Relaxed structures: Sn(100) on HfO2(111) (baddeleyite structure)

The metal film is strained to fit the substrate, and the learned potential PET-MAD placed it. DFT then relaxed the substrate's upper half and the film's two nearest planes, with the rest of the film rigid.

The strained film alone (64 Sn atoms), relaxed in r2SCAN+rVV10:
64
Lattice="-10.3679 6.7019 0 -11.432 -6.7019 0 0 0 30.1348" pbc="T T F"
Sn -12.363 4.203 15.431
Sn -9.787 2.559 15.591
Sn -8.852 -1.586 15.749
Sn -4.572 -0.805 15.75
Sn -10.542 -4.055 15.825
Sn -6.28 -3.237 15.761
Sn -13.101 -2.336 15.763
Sn -15.691 -0.646 15.791
Sn -7.189 0.893 15.783
Sn -18.304 1 15.784
Sn -3.145 1.784 15.769
Sn -5.714 3.459 15.801
Sn -11.43 0.097 15.874
Sn -0.56 0.078 15.869
Sn -14.035 1.789 15.883
Sn -8.305 5.133 15.869
Sn -11.603 3.711 18.333
Sn -11.952 -3.093 18.515
Sn -7.459 -2.467 18.492
Sn -14.534 -1.423 18.514
Sn -10.039 -0.794 18.536
Sn -17.133 0.245 18.535
Sn -1.805 0.901 18.539
Sn -9 2.034 18.484
Sn -4.374 2.561 18.525
Sn -6.968 4.231 18.541
Sn -9.357 -4.792 18.556
Sn -3.794 -1.33 18.551
Sn -6.378 0.338 18.589
Sn -12.647 0.903 18.603
Sn -15.258 2.577 18.551
Sn -9.579 5.905 18.583
Sn -10.177 -4.245 21.488
Sn -6.671 -2.988 21.488
Sn -12.769 -2.569 21.488
Sn -9.263 -1.312 21.488
Sn -15.361 -0.894 21.488
Sn -4.461 -0.894 21.488
Sn -11.855 0.363 21.488
Sn -0.956 0.363 21.488
Sn -17.953 0.782 21.488
Sn -7.053 0.782 21.488
Sn -14.447 2.038 21.488
Sn -3.547 2.038 21.488
Sn -9.645 2.457 21.488
Sn -6.139 3.714 21.488
Sn -12.237 4.133 21.488
Sn -8.731 5.39 21.488
Sn -9.529 -4.663 24.422
Sn -12.121 -2.988 24.422
Sn -7.319 -2.569 24.422
Sn -14.713 -1.312 24.422
Sn -3.813 -1.312 24.422
Sn -9.911 -0.894 24.422
Sn -17.305 0.363 24.422
Sn -6.405 0.363 24.422
Sn -12.503 0.782 24.422
Sn -1.603 0.782 24.422
Sn -8.997 2.039 24.422
Sn -15.095 2.457 24.422
Sn -4.195 2.457 24.422
Sn -11.589 3.714 24.422
Sn -6.787 4.133 24.422
Sn -9.379 5.808 24.422

The substrate's slab alone (36 Hf and 72 O atoms), relaxed in r2SCAN+rVV10:
108
Lattice="-10.3679 6.7019 0 -11.432 -6.7019 0 0 0 30.1348" pbc="T T F"
O -15.392 -3.162 5.5
O -8.126 -3.162 5.5
O -11.227 3.54 5.5
O -12.493 -3.838 5.762
O -17.686 -1.296 5.832
O -10.419 -1.296 5.832
O -3.152 -1.296 5.832
O -15.594 2.864 5.762
O -8.328 2.864 5.762
O -13.886 -0.48 6.024
O -6.62 -0.48 6.024
O -9.721 6.222 6.024
Hf -15.737 -1.462 6.432
Hf -8.47 -1.462 6.432
Hf -11.572 5.24 6.432
Hf -12.171 -1.871 6.505
Hf -4.905 -1.871 6.505
Hf -8.006 4.831 6.505
Hf -14.374 -4.4 6.684
Hf -17.475 2.302 6.684
Hf -10.209 2.302 6.684
Hf -11.066 -5.134 6.77
Hf -14.167 1.568 6.77
Hf -6.9 1.568 6.77
O -16.07 0.674 7.08
O -8.803 0.674 7.08
O -1.537 0.674 7.08
O -9.015 -5.136 7.152
O -12.116 1.566 7.152
O -4.849 1.566 7.152
O -14.088 -2.614 7.614
O -6.821 -2.614 7.614
O -9.922 4.088 7.614
O -11.138 -3.276 7.744
O -14.239 3.426 7.744
O -6.973 3.426 7.744
O -19.192 -0.916 8.302
O -11.925 -0.916 8.302
O -4.659 -0.916 8.302
O -16.26 -1.581 8.471
O -8.993 -1.581 8.471
O -12.094 5.121 8.471
O -11.001 -5.796 8.705
O -14.103 0.906 8.705
O -6.836 0.906 8.705
O -17.459 1.838 8.887
O -10.193 1.839 8.887
O -2.926 1.839 8.887
Hf -15.97 0.379 9.336
Hf -8.703 0.379 9.336
Hf -1.436 0.379 9.336
Hf -19.362 0.87 9.251
Hf -12.096 0.87 9.251
Hf -4.829 0.87 9.251
Hf -18.118 -2.291 9.484
Hf -10.852 -2.291 9.484
Hf -13.953 4.411 9.484
Hf -14.723 -2.791 9.625
Hf -7.456 -2.791 9.625
Hf -10.558 3.911 9.625
O -9.312 -3.764 9.939
O -12.413 2.938 9.939
O -5.147 2.938 9.939
O -12.709 -2.826 10.133
O -5.442 -2.826 10.133
O -8.543 3.876 10.133
O -17.827 -0.334 10.354
O -10.56 -0.334 10.354
O -3.294 -0.335 10.354
O -14.895 -0.993 10.532
O -7.629 -0.993 10.532
O -10.73 5.709 10.532
O -12.578 -5.342 11.089
O -15.68 1.36 11.089
O -8.413 1.36 11.089
O -19.999 0.697 11.213
O -12.732 0.697 11.213
O -5.466 0.697 11.213
O -14.691 -3.472 11.7
O -7.424 -3.472 11.7
O -10.731 -2.597 11.739
O -10.525 3.23 11.7
O -13.832 4.105 11.739
O -6.566 4.105 11.739
Hf -9.333 -4.226 12.145
Hf -12.633 -3.486 12.067
Hf -12.434 2.476 12.145
Hf -5.168 2.476 12.145
Hf -15.734 3.216 12.067
Hf -8.467 3.216 12.067
Hf -14.642 -0.042 12.324
Hf -7.376 -0.042 12.324
Hf -0.109 -0.043 12.324
Hf -18.338 -0.458 12.393
Hf -11.071 -0.458 12.393
Hf -3.804 -0.458 12.393
O -12.915 -1.44 12.806
O -5.648 -1.44 12.806
O -8.75 5.262 12.806
O -16.392 -0.623 13.001
O -9.125 -0.623 13.001
O -1.858 -0.623 13.001
O -11.212 -4.779 13.073
O -14.314 1.923 13.073
O -7.047 1.923 13.073
O -18.682 1.24 13.326
O -11.415 1.24 13.326
O -4.149 1.24 13.326

The strained film alone (64 Sn atoms), relaxed in r2SCAN+rVV10:
64
Lattice="-10.3679 6.7019 0 -11.432 -6.7019 0 0 0 30.1348" pbc="T T F"
Sn -10.689 -4.248 15.694
Sn -6.285 -3.563 15.661
Sn -13.28 -2.572 15.694
Sn -8.877 -1.888 15.661
Sn -15.872 -0.897 15.694
Sn -4.972 -0.897 15.694
Sn -11.469 -0.212 15.661
Sn -0.569 -0.212 15.661
Sn -18.464 0.779 15.694
Sn -7.564 0.779 15.694
Sn -14.061 1.463 15.661
Sn -3.161 1.464 15.661
Sn -10.156 2.454 15.694
Sn -5.753 3.139 15.661
Sn -12.748 4.13 15.694
Sn -8.345 4.814 15.661
Sn -9.409 -5.071 18.392
Sn -12.001 -3.396 18.392
Sn -7.506 -2.775 18.375
Sn -14.593 -1.72 18.392
Sn -3.693 -1.72 18.392
Sn -10.098 -1.099 18.375
Sn -17.185 -0.045 18.392
Sn -6.285 -0.044 18.392
Sn -12.69 0.576 18.375
Sn -1.79 0.576 18.375
Sn -8.877 1.631 18.392
Sn -15.282 2.252 18.375
Sn -4.382 2.252 18.375
Sn -11.469 3.306 18.392
Sn -6.974 3.927 18.375
Sn -9.566 5.603 18.375
Sn -10.221 -4.546 21.36
Sn -6.715 -3.289 21.36
Sn -12.813 -2.87 21.36
Sn -9.307 -1.614 21.36
Sn -15.405 -1.195 21.36
Sn -4.505 -1.195 21.36
Sn -11.899 0.062 21.36
Sn -0.999 0.062 21.36
Sn -17.997 0.481 21.36
Sn -7.097 0.481 21.36
Sn -14.491 1.737 21.36
Sn -3.591 1.737 21.36
Sn -9.689 2.156 21.36
Sn -6.183 3.413 21.36
Sn -12.281 3.832 21.36
Sn -8.775 5.088 21.36
Sn -9.573 -4.965 24.294
Sn -12.165 -3.289 24.294
Sn -7.363 -2.87 24.294
Sn -14.757 -1.614 24.294
Sn -3.857 -1.614 24.294
Sn -9.955 -1.195 24.294
Sn -17.349 0.062 24.294
Sn -6.449 0.062 24.294
Sn -12.547 0.481 24.294
Sn -1.647 0.481 24.294
Sn -9.041 1.737 24.294
Sn -15.139 2.156 24.294
Sn -4.239 2.156 24.294
Sn -11.633 3.413 24.294
Sn -6.831 3.832 24.294
Sn -9.423 5.507 24.294
